Relaxed structures: Cmcm ZrSi2(010) on R-3c PrAlO3(01-12)

2 cells of ZrSi2(010) on 1 of PrAlO3(01-12), with [10-1] along [01-1-1]; the film is strained by +2.8% and +2.0% in the plane and −1.5% along its normal. The learned potential PET-MAD placed the film on the substrate, for up to three pairs of terminations. DFT then relaxed up to 6 Å on each side of the interface, with the rest of the substrate held and the rest of the film rigid, and the same atoms of each slab alone.

The interface (10 Al, 30 O, 10 Pr, 16 Si and 8 Zr atoms), relaxed in r2SCAN+rVV10:
74
Lattice="5.3025 0 0 0 5.3346 0 0 0 48" pbc="T T F"
O 5.198 0.332 7.221
Pr 5.2 2.436 7.49
O 1.192 3.883 9.002
O 3.867 3.912 8.994
Al 5.193 5.255 9.014
O 1.236 1.383 9.272
O 3.883 1.407 9.277
Al 2.546 2.708 9.349
Pr 2.531 0.039 10.965
O 5.21 5.147 11.006
Pr 5.186 2.67 11.085
O 2.556 2.874 11.124
O 3.792 1.231 12.8
O 1.146 1.42 12.812
Al 5.206 0 12.958
Al 2.554 2.667 12.958
O 3.991 3.891 13.114
O 1.34 4.111 13.114
Pr 2.571 0 14.839
O 5.222 0.22 14.839
O 2.571 2.447 14.839
Pr 5.222 2.667 14.839
O 1.15 3.891 16.564
O 3.801 4.111 16.564
Al 5.238 0 16.719
Al 2.587 2.667 16.719
O 1.372 1.224 16.874
O 4.023 1.444 16.874
Pr 2.603 0 18.599
Pr 5.254 2.667 18.599
O 2.603 2.888 18.599
O 5.254 5.114 18.599
O 3.834 1.224 20.325
O 1.183 1.444 20.325
Al 2.62 2.673 20.456
Al 5.269 5.329 20.485
O 4.054 3.893 20.621
O 1.407 4.121 20.643
O 2.622 2.473 22.307
Pr 5.301 2.657 22.322
O 5.266 0.176 22.395
Pr 2.649 5.319 22.459
Al 2.636 2.641 24.088
O 1.285 3.942 24.141
O 3.957 3.964 24.154
Al 5.286 0.029 24.322
O 1.317 1.383 24.344
O 3.986 1.415 24.332
Pr 5.29 2.701 25.85
O 5.287 5.239 26.243
Zr 5.28 5.308 28.223
Zr 2.63 2.631 28.579
Si 5.281 2.637 28.951
Si 2.63 5.303 29.01
Si 3.961 1.323 30.601
Si 1.298 3.962 30.597
Zr 1.286 1.3 31.402
Zr 3.974 3.988 31.402
Si 2.629 2.647 33.511
Si 5.28 2.642 33.518
Si 2.629 5.309 33.518
Si 5.281 5.314 33.511
Zr 3.951 1.312 35.63
Zr 1.3 3.979 35.63
Si 1.301 1.311 36.398
Si 3.953 3.979 36.398
Si 2.624 2.64 37.942
Si 5.275 5.308 37.942
Zr 5.274 2.639 38.654
Zr 2.623 5.306 38.654
Si 1.298 1.311 40.799
Si 3.957 1.301 40.793
Si 1.306 3.968 40.793
Si 3.95 3.979 40.799

The slab of R-3c PrAlO3(01-12) alone (10 Al, 30 O and 10 Pr atoms), relaxed in r2SCAN+rVV10:
50
Lattice="5.3025 0 0 0 5.3346 0 0 0 32" pbc="T T F"
O 5.198 0.332 6.506
Pr 5.2 2.436 6.774
O 1.192 3.883 8.287
O 3.867 3.912 8.279
Al 5.193 5.255 8.299
O 1.236 1.383 8.557
O 3.883 1.407 8.562
Al 2.546 2.708 8.634
Pr 2.531 0.039 10.25
O 5.21 5.147 10.291
Pr 5.186 2.67 10.37
O 2.556 2.874 10.409
O 3.792 1.231 12.085
O 1.146 1.42 12.097
Al 5.206 0 12.243
Al 2.554 2.667 12.243
O 3.991 3.891 12.399
O 1.34 4.111 12.399
Pr 2.571 0 14.124
O 5.222 0.22 14.124
O 2.571 2.447 14.124
Pr 5.222 2.667 14.124
O 1.15 3.891 15.849
O 3.801 4.111 15.849
Al 5.238 0 16.004
Al 2.587 2.667 16.004
O 1.372 1.224 16.159
O 4.023 1.444 16.159
Pr 2.603 0 17.884
Pr 5.254 2.667 17.884
O 2.603 2.888 17.884
O 5.254 5.114 17.884
O 3.834 1.224 19.609
O 1.183 1.444 19.609
Al 2.619 2.668 19.741
Al 5.268 0.002 19.782
O 4.046 3.902 19.92
O 1.401 4.118 19.94
O 2.624 2.439 21.58
Pr 5.3 2.667 21.618
O 5.269 0.207 21.71
Pr 2.649 5.31 21.742
Al 2.64 2.635 23.34
O 1.3 3.929 23.396
O 3.945 3.953 23.408
Al 5.29 0.067 23.698
O 1.324 1.426 23.696
O 3.99 1.46 23.685
Pr 5.294 2.834 25.141
O 5.289 5.029 25.476

The strained slab of Cmcm ZrSi2(010) alone (16 Si and 8 Zr atoms), relaxed in r2SCAN+rVV10:
24
Lattice="5.3025 0 0 0 5.3346 0 0 0 25.6" pbc="T T F"
Si 2.623 5.329 6.074
Zr 2.622 2.662 6.6
Zr 5.274 5.329 6.607
Si 5.273 2.662 7.267
Si 3.857 1.238 8.605
Si 1.387 4.084 8.605
Zr 1.246 1.379 9.533
Zr 3.999 3.944 9.533
Si 2.622 2.664 11.637
Si 5.273 2.659 11.644
Si 2.622 5.327 11.644
Si 5.274 5.331 11.637
Zr 3.944 1.329 13.756
Zr 1.293 3.996 13.756
Si 1.294 1.329 14.524
Si 3.946 3.996 14.524
Si 2.617 2.658 16.068
Si 5.268 5.325 16.068
Zr 5.267 2.656 16.78
Zr 2.616 5.323 16.78
Si 1.291 1.328 18.925
Si 3.95 1.318 18.919
Si 1.299 3.985 18.919
Si 3.942 3.996 18.925

The interface (10 Al, 30 O, 10 Pr, 16 Si and 8 Zr atoms), relaxed in r2SCAN+rVV10:
74
Lattice="5.3025 0 0 0 5.3346 0 0 0 48" pbc="T T F"
O 5.198 0.332 7.065
Pr 5.2 2.436 7.333
O 1.192 3.883 8.846
O 3.867 3.912 8.838
Al 5.193 5.255 8.857
O 1.236 1.383 9.115
O 3.883 1.407 9.121
Al 2.546 2.708 9.192
Pr 2.531 0.039 10.809
O 5.21 5.147 10.849
Pr 5.186 2.67 10.929
O 2.556 2.874 10.967
O 3.792 1.231 12.643
O 1.146 1.42 12.656
Al 5.206 0 12.802
Al 2.554 2.667 12.802
O 3.991 3.891 12.957
O 1.34 4.111 12.957
Pr 2.571 0 14.682
O 5.222 0.22 14.682
O 2.571 2.447 14.682
Pr 5.222 2.667 14.682
O 1.15 3.891 16.407
O 3.801 4.111 16.407
Al 5.238 0 16.563
Al 2.587 2.667 16.563
O 1.372 1.224 16.718
O 4.023 1.444 16.718
Pr 2.603 0 18.443
Pr 5.254 2.667 18.443
O 2.603 2.888 18.443
O 5.254 5.114 18.443
O 3.834 1.224 20.168
O 1.183 1.444 20.168
Al 2.619 2.672 20.301
Al 5.269 5.33 20.329
O 4.05 3.897 20.465
O 1.404 4.118 20.486
O 5.266 0.175 22.239
O 2.623 2.472 22.151
Pr 5.301 2.66 22.168
Pr 2.651 5.314 22.299
Al 2.639 2.638 23.932
O 1.284 3.936 23.985
O 3.961 3.96 23.995
Al 5.288 0.029 24.161
O 1.315 1.388 24.19
O 3.993 1.42 24.183
Pr 5.293 2.701 25.702
O 5.286 5.211 26.055
Si 5.281 5.263 27.748
Si 2.63 2.583 28.007
Zr 2.628 5.245 28.829
Zr 5.279 2.572 28.923
Si 1.313 1.224 30.953
Si 3.942 1.226 30.958
Si 1.317 3.926 30.957
Si 3.94 3.927 30.952
Zr 2.628 2.575 33.109
Zr 5.279 5.243 33.109
Si 5.28 2.575 33.877
Si 2.629 5.243 33.877
Si 3.957 1.241 35.403
Si 1.306 3.908 35.403
Zr 1.306 1.242 36.175
Zr 3.957 3.909 36.175
Si 2.632 2.578 38.315
Si 5.284 2.574 38.321
Si 2.632 5.241 38.321
Si 5.284 5.245 38.315
Zr 3.952 1.236 40.42
Zr 1.301 3.904 40.42
Si 1.299 1.235 40.895
Si 3.951 3.902 40.895

The strained slab of Cmcm ZrSi2(010) alone (16 Si and 8 Zr atoms), relaxed in r2SCAN+rVV10:
24
Lattice="5.3025 0 0 0 5.3346 0 0 0 25.6" pbc="T T F"
Si 5.262 5.236 6.545
Si 2.613 2.568 6.564
Zr 5.265 2.569 7.025
Zr 2.613 5.238 7.024
Si 1.295 1.244 9.129
Si 3.946 1.239 9.123
Si 1.294 3.905 9.123
Si 3.945 3.91 9.128
Zr 2.619 2.574 11.269
Zr 5.27 5.241 11.269
Si 5.271 2.574 12.037
Si 2.62 5.241 12.037
Si 3.948 1.239 13.563
Si 1.297 3.906 13.563
Zr 1.297 1.24 14.335
Zr 3.948 3.907 14.335
Si 2.623 2.576 16.476
Si 5.275 2.572 16.482
Si 2.623 5.239 16.482
Si 5.275 5.244 16.476
Zr 3.943 1.235 18.58
Zr 1.292 3.902 18.58
Si 1.29 1.233 19.055
Si 3.942 3.9 19.055

The interface (10 Al, 30 O, 10 Pr, 16 Si and 8 Zr atoms), relaxed in r2SCAN+rVV10:
74
Lattice="5.3025 0 0 0 5.3346 0 0 0 48" pbc="T T F"
O 5.198 0.332 7.328
Pr 5.2 2.436 7.597
O 1.192 3.883 9.109
O 3.867 3.912 9.101
Al 5.193 5.255 9.121
O 1.236 1.383 9.379
O 3.883 1.407 9.384
Al 2.546 2.708 9.456
Pr 2.531 0.039 11.072
O 5.21 5.147 11.113
Pr 5.186 2.67 11.192
O 2.556 2.874 11.231
O 3.792 1.231 12.907
O 1.146 1.42 12.919
Al 5.206 0 13.066
Al 2.554 2.667 13.066
O 3.991 3.891 13.221
O 1.34 4.111 13.221
Pr 2.571 0 14.946
O 5.222 0.22 14.946
O 2.571 2.447 14.946
Pr 5.222 2.667 14.946
O 1.15 3.891 16.671
O 3.801 4.111 16.671
Al 5.238 0 16.826
Al 2.587 2.667 16.826
O 1.372 1.224 16.982
O 4.023 1.444 16.982
Pr 2.603 0 18.706
Pr 5.254 2.667 18.706
O 2.603 2.888 18.706
O 5.254 5.114 18.706
O 3.834 1.224 20.431
O 1.183 1.444 20.431
Al 2.621 2.67 20.564
Al 5.27 5.328 20.591
O 4.054 3.891 20.732
O 1.41 4.119 20.752
O 2.621 2.463 22.417
Pr 0.003 2.652 22.429
O 5.269 0.174 22.5
Pr 2.65 5.311 22.564
Al 2.648 2.63 24.199
O 3.967 3.954 24.247
O 1.298 3.938 24.252
Al 5.283 0.017 24.416
O 1.325 1.366 24.457
O 4.002 1.413 24.452
Pr 0.022 2.69 25.96
O 5.237 5.164 26.356
Si 4.818 0.067 27.957
Si 2.408 2.566 28.266
Si 2.464 0.083 28.508
Si 4.758 2.371 28.758
Zr 0.787 4.144 30.377
Zr 3.27 1.511 30.766
Si 3.369 4.172 31.244
Si 0.65 1.504 31.253
Si 4.674 0.152 32.841
Si 2.022 2.82 32.841
Zr 2.022 0.153 33.613
Zr 4.674 2.821 33.613
Si 0.697 1.484 35.73
Si 3.348 1.488 35.724
Si 0.697 4.156 35.724
Si 3.348 4.151 35.73
Zr 4.671 0.152 37.817
Zr 2.02 2.819 37.817
Si 2.02 0.154 38.687
Si 4.671 2.821 38.687
Si 3.347 1.488 40.37
Si 0.695 4.156 40.37
Zr 0.693 1.488 40.679
Zr 3.345 4.155 40.679

The strained slab of Cmcm ZrSi2(010) alone (16 Si and 8 Zr atoms), relaxed in r2SCAN+rVV10:
24
Lattice="5.3025 0 0 0 5.3346 0 0 0 25.6" pbc="T T F"
Si 2.21 0.112 6.685
Si 4.588 0.118 6.666
Si 2.215 2.485 6.666
Si 4.593 2.492 6.685
Zr 0.75 3.969 8.637
Zr 3.402 1.302 8.976
Si 0.75 1.302 9.471
Si 3.401 3.969 9.474
Si 2.076 2.635 11.08
Si 4.727 5.302 11.08
Zr 4.728 2.636 11.852
Zr 2.076 5.303 11.852
Si 0.751 1.3 13.969
Si 3.402 1.304 13.963
Si 0.751 3.971 13.963
Si 3.402 3.967 13.969
Zr 2.074 2.635 16.056
Zr 4.725 5.302 16.056
Si 4.725 2.637 16.926
Si 2.074 5.304 16.926
Si 3.4 1.304 18.609
Si 0.749 3.971 18.609
Zr 0.747 1.303 18.918
Zr 3.398 3.971 18.918
